Relaxed structures from a DFT study of an adlayer of C2H5 on Ru(10-11)

They can include metastable forms and reference structures, such as a clean host or a free molecule. Learned potentials proposed many of the starting structures, and made any amorphous part.

A slab (C16H40Ru56), relaxed in rev-vdW-DF2 with the first 28 atoms held:
112
Lattice="9.7555 0 0 -4.8777 9.4871 0 0 0 25" pbc="T T F"
Ru 3.493 0 6
Ru 8.371 1.355 6
Ru 3.493 2.711 6
Ru -1.385 4.066 6
Ru 3.493 5.421 6
Ru -1.385 6.777 6
Ru 3.493 8.132 6
Ru 0.866 0 6.343
Ru 5.743 1.355 6.343
Ru 0.866 2.711 6.343
Ru 5.744 4.066 6.343
Ru 0.866 5.421 6.343
Ru 5.744 6.777 6.343
Ru 0.866 8.132 6.343
Ru 7.241 0 8.058
Ru 2.363 1.355 8.058
Ru 7.241 2.711 8.058
Ru 2.363 4.066 8.058
Ru -2.515 5.421 8.058
Ru 2.363 6.777 8.058
Ru -2.515 8.132 8.058
Ru 4.614 0 8.401
Ru -0.264 1.355 8.401
Ru 4.614 2.711 8.401
Ru -0.264 4.066 8.401
Ru 4.614 5.421 8.401
Ru -0.264 6.777 8.401
Ru 4.614 8.132 8.401
Ru 1.211 0.001 10.123
Ru 6.068 1.37 10.108
Ru 6.099 4.085 10.114
Ru 6.104 6.766 10.118
Ru 1.221 2.729 10.167
Ru 1.228 5.433 10.204
Ru 1.237 8.12 10.176
Ru 3.462 1.391 10.49
Ru 8.34 2.705 10.469
Ru 3.478 4.063 10.498
Ru -1.402 5.422 10.506
Ru 3.483 6.782 10.467
Ru -1.401 8.131 10.48
Ru 3.475 9.469 10.473
Ru 4.995 0.01 12.079
Ru 0.109 1.328 12.083
Ru 0.082 4.062 12.127
Ru 5.062 5.456 12.085
Ru 5.059 8.127 12.127
Ru 5.059 2.754 12.162
Ru 0.113 6.806 12.182
Ru 7.245 1.332 12.347
Ru 2.382 0.046 12.388
Ru 2.381 2.694 12.55
Ru 7.294 4.056 12.615
Ru 2.389 5.404 12.61
Ru -2.469 6.877 12.636
Ru 2.404 8.195 12.59
H -0.042 3.229 13.882
H 0.094 6.557 14.017
H 5.013 7.961 14.011
H 3.278 0.203 14.128
H 6.721 1.211 14.113
C 5.568 3.496 14.139
H 3.342 7.71 14.103
H 1.678 3.115 14.239
C -1.108 3.462 14.214
H 4.657 4.118 14.201
H 6.359 4.355 14.192
C -1.02 6.837 14.241
C 7.108 0.134 14.267
C 2.75 1.206 14.27
H 8.313 2.42 14.285
C 2.807 6.709 14.284
C -3.709 7.514 14.26
H 3.649 1.82 14.416
C 2.085 4.17 14.389
H 3.749 6.144 14.389
H 1.13 4.671 14.581
H -1.374 5.868 14.595
H -3.197 8.418 14.59
H 9.181 0.554 14.757
H 1.315 9.257 14.756
H -0.304 8.678 15.206
C 8.262 0.234 15.266
H 5.328 5.699 15.308
C -0.92 7.797 15.426
C 1.91 1.147 15.55
C 5.752 2.758 15.473
C 5.823 6.654 15.508
H 1.234 0.287 15.576
H 5.1 1.877 15.568
H 6.776 2.412 15.625
C 2.101 6.83 15.635
H 1.277 2.032 15.705
C -1.03 3.995 15.655
C 2.871 4.079 15.704
H 3.379 3.121 15.801
H -0.308 4.81 15.794
H 3.63 4.855 15.845
H 1.316 6.083 15.794
H 1.625 7.803 15.758
H -1.89 8.169 15.77
H 3.595 8.769 15.771
H -1.998 4.363 16.024
H -2.97 6.417 15.983
H 8.047 0.964 16.069
H -0.716 3.182 16.335
H 5.522 3.425 16.322
H 5.221 7.193 16.264
H -0.467 7.291 16.296
H 2.566 1.067 16.437
H 2.814 6.719 16.47
H 2.181 4.152 16.562

A slab (C16H40Ru56), relaxed in rev-vdW-DF2 with the first 28 atoms held:
112
Lattice="9.7555 0 0 -4.8777 9.4871 0 0 0 25" pbc="T T F"
Ru 3.493 0 6
Ru 8.371 1.355 6
Ru 3.493 2.711 6
Ru -1.385 4.066 6
Ru 3.493 5.421 6
Ru -1.385 6.777 6
Ru 3.493 8.132 6
Ru 0.866 0 6.343
Ru 5.743 1.355 6.343
Ru 0.866 2.711 6.343
Ru 5.744 4.066 6.343
Ru 0.866 5.421 6.343
Ru 5.744 6.777 6.343
Ru 0.866 8.132 6.343
Ru 7.241 0 8.058
Ru 2.363 1.355 8.058
Ru 7.241 2.711 8.058
Ru 2.363 4.066 8.058
Ru -2.515 5.421 8.058
Ru 2.363 6.777 8.058
Ru -2.515 8.132 8.058
Ru 4.614 0 8.401
Ru -0.264 1.355 8.401
Ru 4.614 2.711 8.401
Ru -0.264 4.066 8.401
Ru 4.614 5.421 8.401
Ru -0.264 6.777 8.401
Ru 4.614 8.132 8.401
Ru 1.204 0.008 10.132
Ru 6.071 1.37 10.105
Ru 6.113 4.081 10.128
Ru 6.092 6.767 10.127
Ru 1.224 2.732 10.18
Ru 1.23 5.434 10.17
Ru 1.232 8.116 10.183
Ru 3.468 1.368 10.444
Ru 8.357 2.701 10.482
Ru 3.458 4.08 10.487
Ru -1.399 5.417 10.494
Ru 3.477 6.77 10.512
Ru -1.408 8.119 10.477
Ru 3.466 9.472 10.477
Ru 4.987 0.003 12.057
Ru 0.133 1.364 12.111
Ru 5.016 2.711 12.126
Ru 5.081 5.445 12.111
Ru 5.051 8.134 12.147
Ru 0.076 4.054 12.152
Ru 0.1 6.803 12.176
Ru 2.405 0.079 12.373
Ru 7.237 1.307 12.355
Ru 2.397 5.434 12.511
Ru 7.248 4.018 12.556
Ru -2.476 6.885 12.635
Ru 2.381 8.22 12.621
Ru 2.424 2.691 12.673
H 4.708 3.183 13.857
H -0.246 2.449 14.025
H 7.947 3.015 14.006
H 0.068 6.465 14.006
H 5.129 8.288 14.012
H 3.203 0.199 14.06
H 6.568 1.241 14.103
C -0.754 3.456 14.082
C 5.716 3.745 14.088
H 3.423 5.982 14.15
H 5.3 4.773 14.215
C -1.037 6.774 14.234
C -3.676 7.652 14.239
C 6.955 0.165 14.302
C 2.787 1.254 14.323
H 1.657 4.869 14.271
C 2.825 6.932 14.313
C 2.191 3.885 14.439
H 3.689 7.598 14.406
H -1.414 5.799 14.552
H -3.051 8.482 14.564
H 3.752 1.635 14.691
H 1.317 3.288 14.687
H 1.117 9.246 14.655
H 0.831 0.739 15.153
H -0.405 8.629 15.242
H 8.644 1.141 15.265
H 4.924 6.154 15.38
C -0.933 7.69 15.45
C 7.938 0.329 15.469
C 1.814 1.085 15.492
C 6.049 3.197 15.499
C -0.622 3.989 15.522
C 5.768 6.837 15.497
H 7.042 2.753 15.585
C 3.025 3.987 15.707
H 0.173 4.729 15.655
H 3.835 4.719 15.656
H 1.344 6.128 15.724
C 2.128 6.889 15.663
H 3.657 8.921 15.683
H 5.342 2.409 15.799
H -3.119 6.234 15.799
H -1.55 4.46 15.869
H 1.66 7.842 15.918
H -1.907 7.958 15.866
H 3.479 3.033 15.99
H 1.662 2.012 16.056
H 2.193 0.35 16.225
H -0.412 3.163 16.228
H 5.978 3.991 16.257
H -0.395 7.185 16.268
H 5.521 7.503 16.347
H 7.404 0.582 16.403
H 2.853 6.668 16.466
H 2.381 4.283 16.555

A slab (C18H45Ru56), relaxed in rev-vdW-DF2 with the first 28 atoms held:
119
Lattice="9.7555 0 0 -4.8777 9.4871 0 0 0 25" pbc="T T F"
Ru 3.493 0 6
Ru 8.371 1.355 6
Ru 3.493 2.711 6
Ru -1.385 4.066 6
Ru 3.493 5.421 6
Ru -1.385 6.777 6
Ru 3.493 8.132 6
Ru 0.866 0 6.343
Ru 5.743 1.355 6.343
Ru 0.866 2.711 6.343
Ru 5.744 4.066 6.343
Ru 0.866 5.421 6.343
Ru 5.744 6.777 6.343
Ru 0.866 8.132 6.343
Ru 7.241 0 8.058
Ru 2.363 1.355 8.058
Ru 7.241 2.711 8.058
Ru 2.363 4.066 8.058
Ru -2.515 5.421 8.058
Ru 2.363 6.777 8.058
Ru -2.515 8.132 8.058
Ru 4.614 0 8.401
Ru -0.264 1.355 8.401
Ru 4.614 2.711 8.401
Ru -0.264 4.066 8.401
Ru 4.614 5.421 8.401
Ru -0.264 6.777 8.401
Ru 4.614 8.132 8.401
Ru 1.214 0.01 10.118
Ru 6.073 1.365 10.099
Ru 6.089 6.759 10.127
Ru 1.214 8.129 10.133
Ru 1.214 2.722 10.173
Ru 6.139 4.08 10.153
Ru 1.221 5.423 10.184
Ru 3.485 1.378 10.496
Ru 8.347 2.697 10.503
Ru 3.459 4.072 10.477
Ru -1.389 5.45 10.492
Ru 3.487 6.77 10.472
Ru -1.408 8.158 10.496
Ru 3.469 9.474 10.46
Ru 5.053 0.04 12.134
Ru 0.098 1.341 12.136
Ru 5.08 2.718 12.112
Ru 0.078 4.059 12.148
Ru 5.08 5.448 12.136
Ru 5.06 8.122 12.089
Ru 0.09 6.774 12.155
Ru 2.381 0.062 12.37
Ru 2.406 8.085 12.376
Ru 7.302 1.277 12.558
Ru 2.364 2.723 12.57
Ru 7.271 4.068 12.579
Ru 2.424 5.449 12.592
Ru -2.496 6.888 12.694
H 4.912 3.084 13.948
H 4.989 8.116 13.93
H 3.352 0.353 13.97
H 0.078 1.459 13.986
H 0.054 7.1 13.999
H 6.414 1.288 14.141
C 5.749 3.875 14.08
H 5.14 4.823 14.149
H 3.202 7.933 14.095
C 5.738 0.342 14.164
C 2.74 1.289 14.217
C 8.696 1.306 14.172
C -0.624 4.315 14.196
H -1.718 4.655 14.239
H -0.202 5.316 14.201
H 1.744 3.232 14.273
C 2.316 4.222 14.348
C 2.793 6.875 14.271
C -1.07 7.256 14.272
C -3.749 7.689 14.277
H -1.082 8.338 14.324
H 1.525 8.958 14.257
H 3.634 1.909 14.352
H 8.419 2.32 14.438
H 3.754 6.369 14.409
H -3.238 8.62 14.535
H 1.434 4.822 14.57
C 8.604 0.447 15.431
H 4.405 9.081 15.427
H 1.014 0.829 15.523
H 6.829 2.638 15.527
H 0.41 2.846 15.525
C 6.267 3.577 15.494
H 7.606 0.05 15.607
C 5.187 0.523 15.597
C 2.064 1.1 15.572
C -0.276 3.692 15.57
C 3.143 4.148 15.621
H 5.763 5.935 15.633
C 2.061 6.965 15.605
C 5.642 7.02 15.623
H 1.259 7.706 15.596
H 3.744 3.238 15.669
C -1.202 6.745 15.72
H 4.681 1.475 15.778
H 6.937 4.368 15.842
H 3.823 4.994 15.767
H -1.897 5.914 15.847
H 1.619 6.019 15.927
H 4.611 7.228 15.926
H -0.388 9.209 15.864
H 2.56 0.293 16.138
H -1.151 3.345 16.13
H 2.144 1.997 16.199
H 5.468 3.501 16.244
H 0.201 4.444 16.219
H -0.251 6.422 16.15
H 6.007 0.474 16.333
H 8.862 1.051 16.321
H 2.753 7.266 16.415
H -3.49 7.425 16.429
H -1.559 7.563 16.363
H 2.48 4.124 16.506

A slab (C18H45Ru56), relaxed in rev-vdW-DF2 with the first 28 atoms held:
119
Lattice="9.7555 0 0 -4.8777 9.4871 0 0 0 25" pbc="T T F"
Ru 3.493 0 6
Ru 8.371 1.355 6
Ru 3.493 2.711 6
Ru -1.385 4.066 6
Ru 3.493 5.421 6
Ru -1.385 6.777 6
Ru 3.493 8.132 6
Ru 0.866 0 6.343
Ru 5.743 1.355 6.343
Ru 0.866 2.711 6.343
Ru 5.744 4.066 6.343
Ru 0.866 5.421 6.343
Ru 5.744 6.777 6.343
Ru 0.866 8.132 6.343
Ru 7.241 0 8.058
Ru 2.363 1.355 8.058
Ru 7.241 2.711 8.058
Ru 2.363 4.066 8.058
Ru -2.515 5.421 8.058
Ru 2.363 6.777 8.058
Ru -2.515 8.132 8.058
Ru 4.614 0 8.401
Ru -0.264 1.355 8.401
Ru 4.614 2.711 8.401
Ru -0.264 4.066 8.401
Ru 4.614 5.421 8.401
Ru -0.264 6.777 8.401
Ru 4.614 8.132 8.401
Ru 1.21 0.006 10.12
Ru 6.089 1.371 10.107
Ru 6.109 4.073 10.117
Ru 6.079 6.761 10.132
Ru 1.222 8.133 10.142
Ru 1.212 2.722 10.188
Ru 1.207 5.424 10.18
Ru 3.501 1.363 10.467
Ru 8.344 2.71 10.507
Ru 3.459 4.074 10.48
Ru -1.42 5.447 10.508
Ru 3.475 6.754 10.508
Ru -1.405 8.158 10.498
Ru 3.469 9.467 10.457
Ru 5.066 0.06 12.135
Ru 0.12 1.345 12.114
Ru 5.082 2.709 12.107
Ru 0.075 4.063 12.14
Ru 5.121 5.421 12.141
Ru 0.094 6.794 12.147
Ru 5.073 8.107 12.102
Ru 2.393 0.072 12.363
Ru 2.402 8.109 12.4
Ru 2.392 5.43 12.522
Ru 7.327 1.3 12.601
Ru 2.382 2.712 12.584
Ru 7.287 4.026 12.619
Ru -2.474 6.904 12.721
H -0.015 0.632 13.873
H 4.838 3.077 13.915
H -0.133 4.907 13.885
C 5.636 3.925 14.004
H 4.949 4.845 14.005
H 4.989 8.124 13.951
H 3.116 0.273 14.086
H -0.008 6.796 14.069
H 3.28 7.88 14.15
H -0.77 8.382 14.129
C 5.774 0.382 14.154
C 8.802 1.231 14.173
H 6.502 1.303 14.182
H 1.663 4.971 14.229
C 2.74 6.886 14.242
C 2.638 1.299 14.254
H -0.665 2.269 14.294
C -1.067 4.402 14.287
H 3.623 6.236 14.297
C -1.008 7.331 14.283
C -3.79 7.611 14.307
H 1.516 8.966 14.282
H 3.582 1.831 14.402
C 2.088 3.926 14.351
H -1.664 5.323 14.38
H 1.15 3.402 14.547
H -3.225 8.491 14.616
C 6.09 3.784 15.455
H 4.912 6.04 15.484
H 3.204 9.129 15.539
H 1.275 0.301 15.638
C 5.171 0.612 15.557
C 8.448 0.673 15.553
C 1.905 1.191 15.586
H 6.769 2.934 15.558
C 2.897 3.97 15.64
C 2.019 6.908 15.581
C 5.487 6.957 15.612
H 4.859 1.645 15.739
C -0.693 3.967 15.723
H 3.603 4.803 15.663
H 1.3 6.093 15.716
H 1.466 7.84 15.731
H 1.267 2.047 15.817
H 3.465 3.057 15.831
H 6.627 4.685 15.75
C -1.217 7.174 15.795
H -0.567 9.459 15.754
H -0.367 2.933 15.868
H 7.671 1.291 16.022
H 0.128 4.6 16.093
H -1.595 6.198 16.112
H 9.304 0.701 16.241
H 5.267 3.658 16.171
H 4.847 7.662 16.172
H -1.922 7.938 16.151
H 5.919 0.373 16.332
H -3.436 6.711 16.273
H 2.627 1.105 16.419
H -1.512 4.116 16.433
H 2.744 6.832 16.412
H -0.288 7.34 16.355
H 2.229 4.104 16.511

A slab (C18H45Ru56), relaxed in rev-vdW-DF2 with the first 28 atoms held:
119
Lattice="9.7555 0 0 -4.8777 9.4871 0 0 0 25" pbc="T T F"
Ru 3.493 0 6
Ru 8.371 1.355 6
Ru 3.493 2.711 6
Ru -1.385 4.066 6
Ru 3.493 5.421 6
Ru -1.385 6.777 6
Ru 3.493 8.132 6
Ru 0.866 0 6.343
Ru 5.743 1.355 6.343
Ru 0.866 2.711 6.343
Ru 5.744 4.066 6.343
Ru 0.866 5.421 6.343
Ru 5.744 6.777 6.343
Ru 0.866 8.132 6.343
Ru 7.241 0 8.058
Ru 2.363 1.355 8.058
Ru 7.241 2.711 8.058
Ru 2.363 4.066 8.058
Ru -2.515 5.421 8.058
Ru 2.363 6.777 8.058
Ru -2.515 8.132 8.058
Ru 4.614 0 8.401
Ru -0.264 1.355 8.401
Ru 4.614 2.711 8.401
Ru -0.264 4.066 8.401
Ru 4.614 5.421 8.401
Ru -0.264 6.777 8.401
Ru 4.614 8.132 8.401
Ru 1.232 0.012 10.135
Ru 6.079 1.374 10.13
Ru 6.069 4.057 10.141
Ru 1.208 5.416 10.14
Ru 6.064 6.792 10.084
Ru 1.225 2.696 10.176
Ru 1.228 8.151 10.165
Ru 3.487 1.348 10.472
Ru 8.354 2.719 10.522
Ru 3.46 4.079 10.499
Ru -1.42 5.407 10.502
Ru 3.468 6.8 10.497
Ru -1.41 8.147 10.496
Ru 3.473 9.478 10.482
Ru 5.078 0.05 12.147
Ru 0.107 1.341 12.136
Ru 4.982 2.734 12.137
Ru 0.211 4.034 12.139
Ru 5.052 5.43 12.089
Ru 0.121 6.789 12.085
Ru 5.087 8.068 12.148
Ru 2.389 0.082 12.422
Ru 2.404 5.445 12.414
Ru 7.265 4.058 12.467
Ru 2.456 8.043 12.51
Ru 7.31 1.378 12.583
Ru -2.441 6.802 12.561
Ru 2.345 2.722 12.995
H -0.282 3.822 13.805
C 5.513 6.894 13.915
H -0.535 7.977 13.909
H -0.135 0.554 14.002
C 5.584 0.991 14.036
H 4.757 6.033 13.977
H -0.39 6.141 13.97
H 6.497 6.242 14.045
H 4.806 1.786 14.056
C 8.512 0.663 14.23
H 6.492 1.711 14.171
H 4.617 3.701 14.206
H 1.709 5.882 14.203
C -1.057 7.031 14.171
H 3.35 9.069 14.223
H -2.297 9.405 14.211
C 0.729 3.415 14.274
C 2.066 6.951 14.381
C 2.506 1.068 14.489
H 0.337 2.431 14.524
H 3.28 4.732 14.525
H 1.096 7.427 14.52
C 3.571 3.675 14.589
C 7.468 4.055 14.61
H 8.077 3.161 14.731
H -1.613 4.904 14.688
H 3.53 1.232 14.786
C 5.508 7.603 15.255
H -3.356 8.216 15.298
C 5.513 0.249 15.371
H 4.646 8.252 15.368
H -0.291 9.166 15.443
H 0.063 5.082 15.523
H 1.468 9.048 15.51
C 0.765 4.247 15.564
H 0.781 0.459 15.716
C 8.356 1.176 15.677
H 5.775 4.905 15.717
C -1.263 7.055 15.691
C 1.718 0.994 15.797
C 6.515 4.098 15.775
H 1.735 4.67 15.808
C 2.695 6.92 15.777
H 7.358 1.548 15.909
H -0.712 1.99 15.924
H 5.965 3.16 15.884
H 3.568 6.266 15.868
H -1.697 8.001 16.037
C 3.622 3.296 16.075
H -1.908 6.249 16.062
H 5.538 6.915 16.117
H 2.986 7.914 16.137
H 5.518 0.938 16.233
H 1.492 1.974 16.213
H -0.292 6.963 16.209
H 4.146 2.354 16.274
H 8.565 0.371 16.405
H 0.446 3.645 16.433
H 1.945 6.553 16.5
H 2.321 0.471 16.565
H 2.647 3.21 16.55
H 4.153 4.078 16.64
H 7.078 4.237 16.721

A slab (C18H45Ru56), relaxed in rev-vdW-DF2 with the first 28 atoms held:
119
Lattice="9.7555 0 0 -4.8777 9.4871 0 0 0 25" pbc="T T F"
Ru 3.493 0 6
Ru 8.371 1.355 6
Ru 3.493 2.711 6
Ru -1.385 4.066 6
Ru 3.493 5.421 6
Ru -1.385 6.777 6
Ru 3.493 8.132 6
Ru 0.866 0 6.343
Ru 5.743 1.355 6.343
Ru 0.866 2.711 6.343
Ru 5.744 4.066 6.343
Ru 0.866 5.421 6.343
Ru 5.744 6.777 6.343
Ru 0.866 8.132 6.343
Ru 7.241 0 8.058
Ru 2.363 1.355 8.058
Ru 7.241 2.711 8.058
Ru 2.363 4.066 8.058
Ru -2.515 5.421 8.058
Ru 2.363 6.777 8.058
Ru -2.515 8.132 8.058
Ru 4.614 0 8.401
Ru -0.264 1.355 8.401
Ru 4.614 2.711 8.401
Ru -0.264 4.066 8.401
Ru 4.614 5.421 8.401
Ru -0.264 6.777 8.401
Ru 4.614 8.132 8.401
Ru 1.221 0.02 10.133
Ru 6.074 1.381 10.139
Ru 6.074 4.061 10.141
Ru 1.215 5.411 10.132
Ru 6.088 6.78 10.113
Ru 1.207 8.142 10.137
Ru 1.23 2.7 10.186
Ru 3.484 1.355 10.47
Ru -1.399 2.721 10.521
Ru 3.468 4.089 10.494
Ru -1.397 5.422 10.501
Ru 3.444 6.791 10.474
Ru -1.39 8.156 10.501
Ru 3.467 9.485 10.48
Ru 0.093 1.355 12.141
Ru 4.975 2.748 12.145
Ru 5.064 5.431 12.112
Ru 5.054 8.141 12.101
Ru 5.082 0.041 12.153
Ru 0.19 4.051 12.151
Ru 0.056 6.769 12.154
Ru 2.378 0.096 12.399
Ru 2.413 5.465 12.418
Ru 2.429 8.064 12.432
Ru 7.265 4.05 12.466
Ru -2.507 6.804 12.514
Ru 7.302 1.365 12.62
Ru 2.341 2.716 12.979
H 0.202 4.371 13.916
H 4.876 7.698 13.933
H -0.085 0.69 14.005
H 5.014 5.92 14.037
C 5.672 6.856 14
C 5.614 0.917 14.115
H 4.793 1.653 14.106
H 4.698 3.623 14.105
C -0.735 7.2 14.135
H -1.832 7.516 14.093
H -0.343 8.227 14.055
H -2.039 9.388 14.129
H 6.479 1.688 14.223
C 8.563 0.731 14.269
C 0.84 3.466 14.339
H 1.726 5.95 14.271
C 2.281 6.933 14.304
H 3.452 9.14 14.27
C 2.498 0.984 14.441
H 0.154 2.62 14.396
H 1.422 7.599 14.421
C 3.645 3.602 14.51
H 3.383 4.667 14.483
H -1.806 5.049 14.531
C 7.478 4.062 14.57
H -1.478 3.33 14.662
H 3.462 1.294 14.821
C -3.546 7.01 15.428
C 5.562 0.219 15.478
H -2.96 7.92 15.527
H -4.04 9.484 15.484
C -0.536 6.755 15.586
C 3.071 6.964 15.604
H 1.456 8.944 15.625
H -0.292 9.238 15.63
C 1.646 0.704 15.671
C 8.436 1.224 15.719
H 5.696 4.568 15.743
H 3.755 6.116 15.713
H -2.893 6.183 15.685
H 3.654 7.884 15.735
C 6.587 3.937 15.775
C 0.938 4.012 15.77
H -1.022 5.814 15.847
H -0.738 2.121 15.948
H 6.246 2.912 15.925
H 1.642 4.839 15.904
H 0.516 6.653 15.855
H 7.412 1.457 15.997
C 3.708 3.143 15.976
H 1.187 1.595 16.096
H -0.053 4.352 16.091
H 4.512 2.428 16.157
H 5.422 7.049 16.192
H 5.67 0.932 16.312
H 2.806 2.658 16.334
H -0.957 7.509 16.274
H 8.773 0.442 16.421
H 2.279 0.272 16.471
H 1.212 3.24 16.492
H 2.38 6.917 16.469
H 3.894 3.998 16.647
H 7.143 4.208 16.698

A slab (C20H50Ru56), relaxed in rev-vdW-DF2 with the first 28 atoms held:
126
Lattice="9.7555 0 0 -4.8777 9.4871 0 0 0 25" pbc="T T F"
Ru 3.493 0 6
Ru 8.371 1.355 6
Ru 3.493 2.711 6
Ru -1.385 4.066 6
Ru 3.493 5.421 6
Ru -1.385 6.777 6
Ru 3.493 8.132 6
Ru 0.866 0 6.343
Ru 5.743 1.355 6.343
Ru 0.866 2.711 6.343
Ru 5.744 4.066 6.343
Ru 0.866 5.421 6.343
Ru 5.744 6.777 6.343
Ru 0.866 8.132 6.343
Ru 7.241 0 8.058
Ru 2.363 1.355 8.058
Ru 7.241 2.711 8.058
Ru 2.363 4.066 8.058
Ru -2.515 5.421 8.058
Ru 2.363 6.777 8.058
Ru -2.515 8.132 8.058
Ru 4.614 0 8.401
Ru -0.264 1.355 8.401
Ru 4.614 2.711 8.401
Ru -0.264 4.066 8.401
Ru 4.614 5.421 8.401
Ru -0.264 6.777 8.401
Ru 4.614 8.132 8.401
Ru 6.072 1.38 10.096
Ru 6.096 6.788 10.113
Ru 1.217 8.134 10.133
Ru -3.658 9.474 10.149
Ru 1.197 2.729 10.176
Ru 6.141 4.053 10.168
Ru 1.209 5.411 10.151
Ru 3.451 1.362 10.485
Ru 8.345 2.683 10.482
Ru 3.473 4.078 10.476
Ru -1.394 5.438 10.455
Ru 3.495 6.808 10.49
Ru -1.405 8.155 10.473
Ru 3.471 9.469 10.502
Ru 5.051 0.035 12.097
Ru 0.11 1.367 12.115
Ru 5.063 2.712 12.103
Ru 5.047 5.412 12.06
Ru 0.141 6.766 12.107
Ru 0.04 4.056 12.153
Ru 5.117 8.129 12.229
Ru 2.406 0.049 12.41
Ru 2.394 8.07 12.416
Ru 2.384 5.402 12.485
Ru 7.27 1.311 12.575
Ru 2.37 2.746 12.561
Ru -2.365 6.751 12.567
Ru 7.135 4.026 12.932
H 4.664 6.397 13.531
H 8.862 0.049 13.994
H 3.42 0.446 13.977
H -1.38 3.233 14.031
H 0.103 6.773 14.046
H -0.167 1.708 14.062
H -1.005 5.104 14.131
H -0.848 8.274 14.131
C 5.703 0.181 14.151
H 6.728 0.67 14.213
C 8.651 1.086 14.238
C 2.843 1.402 14.198
H 3.745 2.033 14.245
C -0.631 4.084 14.197
C 6.511 5.52 14.229
H -3.032 6.676 14.152
C -0.946 7.201 14.232
H 1.136 8.617 14.202
H 4.519 4.614 14.279
C 5.045 5.559 14.293
H 3.076 6.153 14.34
H 5.171 2.939 14.416
H 1.556 3.268 14.35
C 2.209 4.169 14.379
H 1.42 4.931 14.411
C 2.584 7.124 14.383
H 3.448 7.815 14.372
H 0.754 0.071 14.463
H -2.874 8.409 14.473
C -3.968 8.492 14.47
C 6.19 3.154 14.783
H 6.681 2.203 14.852
H 4.658 6.13 15.137
H -2.745 5.377 15.184
C 5.129 0.502 15.54
C 2.24 1.279 15.596
H 1.173 1.496 15.652
H 4.748 1.511 15.669
C -0.23 3.881 15.657
C 2.932 4.169 15.719
C -1.223 6.96 15.727
C 1.915 7.137 15.747
C 8.387 1.072 15.754
H 3.769 3.471 15.772
H -0.559 9.307 15.806
H 0.314 2.957 15.857
H 1.232 6.292 15.88
C 5.347 8.031 15.878
H 7.758 0.21 16.004
H 2.371 0.264 15.982
H 0.381 4.703 16.039
H 3.314 5.149 16.009
H -2.153 7.449 16.029
H 1.359 8.043 15.984
H 4.264 8.017 16.029
H -1.285 5.919 16.05
H 7.916 1.962 16.174
C 6.096 3.683 16.227
H 5.739 7.055 16.189
H 5.903 0.381 16.315
H -0.432 0.927 16.31
H 2.741 1.931 16.316
H -1.119 3.857 16.296
H -0.435 7.415 16.337
H 5.483 4.579 16.371
H 2.226 3.883 16.517
H 2.676 7.03 16.544
H -4.016 8.744 16.627
H 7.069 3.897 16.683
H 5.648 2.894 16.859

A slab (C20H50Ru56), relaxed in rev-vdW-DF2 with the first 28 atoms held:
126
Lattice="9.7555 0 0 -4.8777 9.4871 0 0 0 25" pbc="T T F"
Ru 3.493 0 6
Ru 8.371 1.355 6
Ru 3.493 2.711 6
Ru -1.385 4.066 6
Ru 3.493 5.421 6
Ru -1.385 6.777 6
Ru 3.493 8.132 6
Ru 0.866 0 6.343
Ru 5.743 1.355 6.343
Ru 0.866 2.711 6.343
Ru 5.744 4.066 6.343
Ru 0.866 5.421 6.343
Ru 5.744 6.777 6.343
Ru 0.866 8.132 6.343
Ru 7.241 0 8.058
Ru 2.363 1.355 8.058
Ru 7.241 2.711 8.058
Ru 2.363 4.066 8.058
Ru -2.515 5.421 8.058
Ru 2.363 6.777 8.058
Ru -2.515 8.132 8.058
Ru 4.614 0 8.401
Ru -0.264 1.355 8.401
Ru 4.614 2.711 8.401
Ru -0.264 4.066 8.401
Ru 4.614 5.421 8.401
Ru -0.264 6.777 8.401
Ru 4.614 8.132 8.401
Ru 6.074 1.378 10.102
Ru 6.094 6.785 10.122
Ru 1.22 8.129 10.131
Ru -3.658 9.47 10.149
Ru 1.193 2.733 10.171
Ru 6.136 4.05 10.159
Ru 1.214 5.414 10.163
Ru 3.452 1.377 10.505
Ru 8.335 2.671 10.488
Ru 3.488 4.071 10.49
Ru -1.409 5.445 10.458
Ru 3.5 6.795 10.487
Ru -1.411 8.167 10.468
Ru 3.483 9.466 10.499
Ru 5.055 0.044 12.092
Ru 0.103 1.344 12.133
Ru 5.088 2.714 12.122
Ru 0.061 4.074 12.112
Ru 5.054 5.396 12.063
Ru 0.125 6.769 12.099
Ru 5.08 8.106 12.23
Ru 2.385 0.047 12.415
Ru 2.389 8.063 12.405
Ru 2.374 2.729 12.487
Ru 2.37 5.406 12.537
Ru 7.313 1.265 12.568
Ru -2.397 6.756 12.566
Ru 7.252 4.048 12.971
H 4.64 6.316 13.587
H -0.06 3.653 13.924
H 0.072 1.435 14.03
H 0.002 6.961 14.026
H -0.943 8.441 14.002
C 5.705 0.192 14.133
H 3.326 0.506 14.139
H -3.097 6.677 14.132
H 6.775 0.568 14.2
C 2.694 1.419 14.232
C 8.693 1.423 14.229
H 3.532 2.152 14.241
H 4.545 4.497 14.224
H -0.631 5.346 14.239
C 6.516 5.495 14.228
C -1.054 7.38 14.187
H 1.047 8.608 14.187
H 5.252 2.912 14.33
C 5.044 5.457 14.292
C 2.526 7.067 14.349
H 3.341 7.829 14.304
H -1.25 2.464 14.402
H 1.554 3.298 14.372
C -0.879 4.302 14.377
H 3.107 6.146 14.377
H -3.134 8.634 14.442
C 2.08 4.262 14.458
C -4.194 8.358 14.476
H -4.722 9.293 14.451
H 1.252 4.958 14.591
H 6.721 2.151 14.821
C 6.26 3.117 14.761
H -2.749 5.414 15.193
H 4.642 5.937 15.181
C 5.111 0.57 15.494
H 3.259 9.181 15.546
C 8.443 0.741 15.585
C 2.02 1.393 15.601
H 4.73 1.583 15.562
H 1.175 2.082 15.71
H 3.664 3.461 15.748
C 1.821 7.112 15.697
C -1.326 7.263 15.694
H 1.654 0.398 15.843
C 2.858 4.197 15.765
H 1.07 6.323 15.814
H -0.592 9.402 15.772
C -0.708 4.038 15.885
C 5.32 7.777 15.887
H 1.34 8.064 15.919
H -2.111 7.969 15.981
H 7.647 1.282 16.115
H 3.297 5.143 16.088
H -1.619 6.283 16.067
H 4.272 7.543 16.095
H 9.323 0.8 16.24
H -0.738 2.986 16.181
C 6.085 3.547 16.235
H 0.254 4.442 16.233
H 5.919 6.9 16.151
H 5.868 0.467 16.29
H -0.445 7.54 16.278
H 2.742 1.654 16.391
H 5.899 4.611 16.438
H -1.468 4.559 16.472
H 2.544 6.95 16.517
H 2.175 3.894 16.579
H -4.164 8.54 16.64
H 5.234 3.012 16.682
H 6.947 3.242 16.836
